Relaxed structures: Cmcm HfGe2(010) on Fm-3m Au(110)

5 cells of HfGe2(010) on 6 of Au(110), with [10-2] along [001]; the film is strained by +3.5% and −1.8% in the plane and −0.6% along its normal. The learned potential PET-MAD placed the film on the substrate, for up to three pairs of terminations. DFT then relaxed up to 6 Å on each side of the interface, with the rest of the substrate held and the rest of the film rigid, and the same atoms of each slab alone.

The interface (48 Au, 40 Ge and 20 Hf atoms), relaxed in r2SCAN+rVV10:
108
Lattice="0 8.2232 0 -8.722 0 0 0 0 38.4" pbc="T T F"
Au -7.262 2.052 6.855
Au -4.355 2.052 6.855
Au -1.448 2.052 6.855
Au -7.262 6.164 6.855
Au -4.355 6.164 6.855
Au -1.448 6.164 6.855
Au -8.717 4.108 8.114
Au -5.81 4.108 8.114
Au -2.903 4.108 8.114
Au -8.717 8.22 8.114
Au -5.81 8.22 8.114
Au -2.903 8.22 8.114
Au -7.264 2.054 9.697
Au -4.357 2.054 9.697
Au -1.45 2.054 9.697
Au -7.264 6.166 9.697
Au -4.357 6.166 9.697
Au -1.45 6.166 9.697
Au -8.72 0.001 11.112
Au -5.813 0.001 11.112
Au -2.906 0.001 11.112
Au -8.72 4.112 11.112
Au -5.813 4.112 11.112
Au -2.906 4.112 11.112
Au -7.258 2.063 12.577
Au -4.357 2.054 12.563
Au -1.457 2.056 12.578
Au -7.257 6.144 12.575
Au -4.357 6.17 12.611
Au -1.456 6.189 12.574
Au -2.927 0.001 14.043
Au -5.771 4.108 14.042
Au -2.887 4.139 14.038
Au -0.028 4.138 13.996
Au -8.68 8.202 13.979
Au -5.823 8.2 14.042
Au -4.343 2.056 15.412
Au -1.416 1.991 15.493
Au -7.284 2.132 15.489
Au -7.133 6.066 15.501
Au -1.561 6.252 15.498
Au -4.348 6.177 15.688
Au -0.186 4.196 16.805
Au -8.517 8.13 16.764
Au -5.655 0.163 16.913
Au -3.041 3.962 16.913
Au -2.755 0.122 17.109
Au -5.915 3.983 17.103
Ge -8.661 6.17 18.607
Hf -4.304 2.052 18.852
Hf -2.471 5.426 19.125
Hf -6.118 6.887 19.13
Hf -0.821 0.417 19.225
Hf -7.788 3.695 19.24
Ge -6.9 1.207 19.269
Ge -1.713 2.896 19.401
Ge -5.12 4.503 19.616
Ge -3.476 7.818 19.627
Ge -0.774 4.59 21.228
Ge -7.811 7.761 21.206
Ge -6.032 2.816 21.347
Ge -2.573 1.275 21.377
Ge -4.295 6.161 21.486
Hf -5.165 0.405 22.096
Hf -8.665 2.053 22.105
Hf -3.431 3.697 22.096
Hf -6.864 5.329 22.089
Hf -1.728 7.003 22.091
Ge -0.811 0.409 24.231
Ge -6.913 1.23 24.217
Ge -4.3 2.054 24.231
Ge -1.68 2.875 24.217
Ge -7.789 3.699 24.231
Ge -5.168 4.519 24.217
Ge -2.555 5.343 24.231
Ge -8.657 6.164 24.217
Ge -6.044 6.988 24.231
Ge -3.424 7.808 24.217
Hf -2.557 1.231 26.368
Hf -6.046 2.876 26.368
Hf -0.813 4.521 26.368
Hf -4.301 6.165 26.368
Hf -7.79 7.81 26.368
Ge -5.173 0.409 27.048
Ge -8.662 2.054 27.048
Ge -3.429 3.699 27.048
Ge -6.918 5.343 27.048
Ge -1.684 6.988 27.048
Ge -0.811 0.407 28.948
Ge -4.3 2.052 28.948
Ge -7.789 3.696 28.948
Ge -2.556 5.341 28.948
Ge -6.045 6.986 28.948
Hf -6.916 1.23 29.281
Hf -1.683 2.875 29.281
Hf -5.172 4.519 29.281
Hf -8.661 6.164 29.281
Hf -3.427 7.809 29.281
Ge -5.175 0.413 31.574
Ge -2.552 1.236 31.56
Ge -8.664 2.058 31.574
Ge -6.04 2.881 31.56
Ge -3.431 3.703 31.574
Ge -0.807 4.526 31.56
Ge -6.919 5.347 31.574
Ge -4.296 6.17 31.56
Ge -1.686 6.992 31.574
Ge -7.785 7.815 31.56

The strained slab of Cmcm HfGe2(010) alone (40 Ge and 20 Hf atoms), relaxed in r2SCAN+rVV10:
60
Lattice="0 8.2232 0 -8.722 0 0 0 0 25.6" pbc="T T F"
Ge -6.906 1.231 6.472
Ge -1.673 2.876 6.472
Ge -5.162 4.521 6.472
Ge -8.65 6.165 6.472
Ge -3.417 7.81 6.472
Hf -0.8 0.409 6.665
Hf -4.289 2.054 6.665
Hf -7.778 3.699 6.665
Hf -2.545 5.343 6.665
Hf -6.033 6.988 6.665
Ge -2.542 1.234 8.688
Ge -6.031 2.879 8.688
Ge -0.797 4.524 8.688
Ge -4.286 6.168 8.688
Ge -7.775 7.813 8.688
Hf -5.158 0.412 9.502
Hf -8.647 2.057 9.502
Hf -3.414 3.701 9.502
Hf -6.903 5.346 9.502
Hf -1.669 6.991 9.502
Ge -0.799 0.414 11.632
Ge -6.901 1.234 11.618
Ge -4.288 2.059 11.632
Ge -1.668 2.879 11.618
Ge -7.777 3.703 11.632
Ge -5.157 4.524 11.618
Ge -2.544 5.348 11.632
Ge -8.646 6.168 11.618
Ge -6.033 6.992 11.632
Ge -3.412 7.813 11.618
Hf -2.545 1.236 13.769
Hf -6.034 2.881 13.769
Hf -0.801 4.525 13.769
Hf -4.29 6.17 13.769
Hf -7.779 7.814 13.769
Ge -5.162 0.414 14.45
Ge -8.65 2.058 14.45
Ge -3.417 3.703 14.45
Ge -6.906 5.348 14.45
Ge -1.673 6.992 14.45
Ge -0.8 0.411 16.349
Ge -4.288 2.056 16.349
Ge -7.777 3.701 16.349
Ge -2.544 5.345 16.349
Ge -6.033 6.99 16.349
Hf -6.904 1.234 16.683
Hf -1.671 2.879 16.683
Hf -5.16 4.524 16.683
Hf -8.649 6.168 16.683
Hf -3.416 7.813 16.683
Ge -5.163 0.418 18.975
Ge -2.54 1.241 18.962
Ge -8.652 2.062 18.975
Ge -6.029 2.885 18.962
Ge -3.419 3.707 18.975
Ge -0.796 4.53 18.962
Ge -6.908 5.351 18.975
Ge -4.284 6.175 18.962
Ge -1.674 6.996 18.975
Ge -7.773 7.819 18.962

The interface (48 Au, 40 Ge and 20 Hf atoms), relaxed in r2SCAN+rVV10:
108
Lattice="0 8.2232 0 -8.722 0 0 0 0 38.4" pbc="T T F"
Au -7.262 2.052 6.853
Au -4.355 2.052 6.853
Au -1.448 2.052 6.853
Au -7.262 6.164 6.853
Au -4.355 6.164 6.853
Au -1.448 6.164 6.853
Au -8.717 4.108 8.112
Au -5.81 4.108 8.112
Au -2.903 4.108 8.112
Au -8.717 8.22 8.112
Au -5.81 8.22 8.112
Au -2.903 8.22 8.112
Au -7.264 2.054 9.696
Au -4.357 2.054 9.696
Au -1.45 2.054 9.696
Au -7.264 6.166 9.696
Au -4.357 6.166 9.696
Au -1.45 6.166 9.696
Au -8.72 0.001 11.11
Au -5.813 0.001 11.11
Au -2.906 0.001 11.11
Au -8.72 4.112 11.11
Au -5.813 4.112 11.11
Au -2.906 4.112 11.11
Au -4.344 2.05 12.57
Au -7.25 2.053 12.561
Au -1.448 2.082 12.558
Au -1.444 6.145 12.559
Au -7.269 6.181 12.571
Au -4.363 6.177 12.561
Au -8.713 0.027 13.993
Au -8.68 4.117 14.047
Au -5.798 4.118 13.984
Au -2.881 8.206 13.993
Au -5.796 0.009 14.056
Au -2.917 4.113 14.05
Au -4.374 1.96 15.511
Au -7.245 2.067 15.504
Au -1.46 2.086 15.456
Au -1.397 6.146 15.455
Au -4.332 6.176 15.501
Au -7.202 6.28 15.508
Au -5.781 4.122 16.738
Au -8.707 0.094 16.84
Au -2.864 8.141 16.841
Au -2.904 4.005 16.892
Au -8.657 4.233 16.887
Au -5.782 0.013 17.204
Ge -1.409 0.018 19.04
Ge -2.28 2.501 19.015
Ge -0.527 5.753 19.007
Ge -7.533 0.839 19.087
Ge -4.889 1.722 19.141
Ge -6.639 6.53 19.134
Ge -4 7.417 19.091
Ge -8.427 3.243 19.177
Ge -5.765 4.125 19.192
Ge -3.091 5.013 19.177
Hf -3.173 0.835 21.25
Hf -8.354 7.415 21.244
Hf -6.653 2.486 21.291
Hf -1.401 4.125 21.293
Hf -4.871 5.767 21.285
Ge -5.764 0.014 21.885
Ge -0.545 1.652 21.883
Ge -4.018 3.291 21.893
Ge -7.506 4.962 21.895
Ge -2.257 6.599 21.885
Ge -1.401 0.014 23.69
Ge -4.889 1.658 23.69
Ge -8.378 3.303 23.69
Ge -3.145 4.948 23.69
Ge -6.634 6.593 23.69
Hf -7.506 0.837 24.373
Hf -2.273 2.482 24.373
Hf -5.762 4.126 24.373
Hf -0.529 5.771 24.373
Hf -4.017 7.416 24.373
Ge -5.762 0.013 26.509
Ge -3.149 0.837 26.523
Ge -0.528 1.657 26.509
Ge -6.638 2.482 26.523
Ge -4.017 3.302 26.509
Ge -1.404 4.126 26.523
Ge -7.506 4.947 26.509
Ge -4.893 5.771 26.523
Ge -2.273 6.591 26.509
Ge -8.382 7.416 26.523
Hf -1.405 0.011 28.63
Hf -4.894 1.656 28.63
Hf -8.383 3.3 28.63
Hf -3.149 4.945 28.63
Hf -6.638 6.59 28.63
Ge -7.511 0.835 29.385
Ge -2.278 2.48 29.385
Ge -5.766 4.124 29.385
Ge -0.533 5.769 29.385
Ge -4.022 7.414 29.385
Hf -5.767 0.008 31.338
Hf -0.534 1.653 31.338
Hf -4.023 3.298 31.338
Hf -7.512 4.942 31.338
Hf -2.279 6.587 31.338
Ge -3.147 0.831 31.514
Ge -6.636 2.475 31.514
Ge -1.403 4.12 31.514
Ge -4.892 5.765 31.514
Ge -8.381 7.409 31.514

The strained slab of Cmcm HfGe2(010) alone (40 Ge and 20 Hf atoms), relaxed in r2SCAN+rVV10:
60
Lattice="0 8.2232 0 -8.722 0 0 0 0 25.6" pbc="T T F"
Ge -7.499 0.837 6.482
Ge -2.26 2.487 6.493
Ge -5.749 4.131 6.464
Ge -0.518 5.775 6.496
Ge -4.002 7.424 6.485
Ge -1.39 0.018 6.619
Ge -4.875 1.663 6.625
Ge -8.368 3.31 6.619
Ge -3.137 4.954 6.62
Ge -6.628 6.597 6.628
Hf -3.133 0.84 8.848
Hf -6.623 2.486 8.84
Hf -1.39 4.13 8.848
Hf -4.878 5.775 8.841
Hf -8.368 7.42 8.849
Ge -5.75 0.019 9.306
Ge -0.517 1.664 9.305
Ge -4.006 3.308 9.304
Ge -7.495 4.953 9.305
Ge -2.262 6.597 9.306
Ge -1.389 0.018 11.166
Ge -4.878 1.663 11.166
Ge -8.366 3.308 11.166
Ge -3.133 4.952 11.166
Ge -6.622 6.597 11.166
Hf -7.494 0.842 11.849
Hf -2.261 2.486 11.849
Hf -5.75 4.131 11.849
Hf -0.517 5.776 11.849
Hf -4.005 7.42 11.849
Ge -5.75 0.017 13.985
Ge -3.137 0.842 13.998
Ge -0.516 1.662 13.985
Ge -6.626 2.486 13.998
Ge -4.005 3.307 13.985
Ge -1.392 4.131 13.998
Ge -7.494 4.951 13.985
Ge -4.881 5.776 13.998
Ge -2.261 6.596 13.985
Ge -8.37 7.42 13.998
Hf -1.393 0.016 16.106
Hf -4.882 1.66 16.106
Hf -8.371 3.305 16.106
Hf -3.137 4.949 16.106
Hf -6.626 6.594 16.106
Ge -7.499 0.84 16.861
Ge -2.266 2.485 16.861
Ge -5.755 4.129 16.861
Ge -0.521 5.774 16.861
Ge -4.01 7.418 16.861
Hf -5.755 0.013 18.814
Hf -0.522 1.658 18.814
Hf -4.011 3.302 18.814
Hf -7.5 4.947 18.814
Hf -2.267 6.592 18.814
Ge -3.135 0.835 18.99
Ge -6.624 2.48 18.99
Ge -1.391 4.125 18.99
Ge -4.88 5.769 18.99
Ge -8.369 7.414 18.99
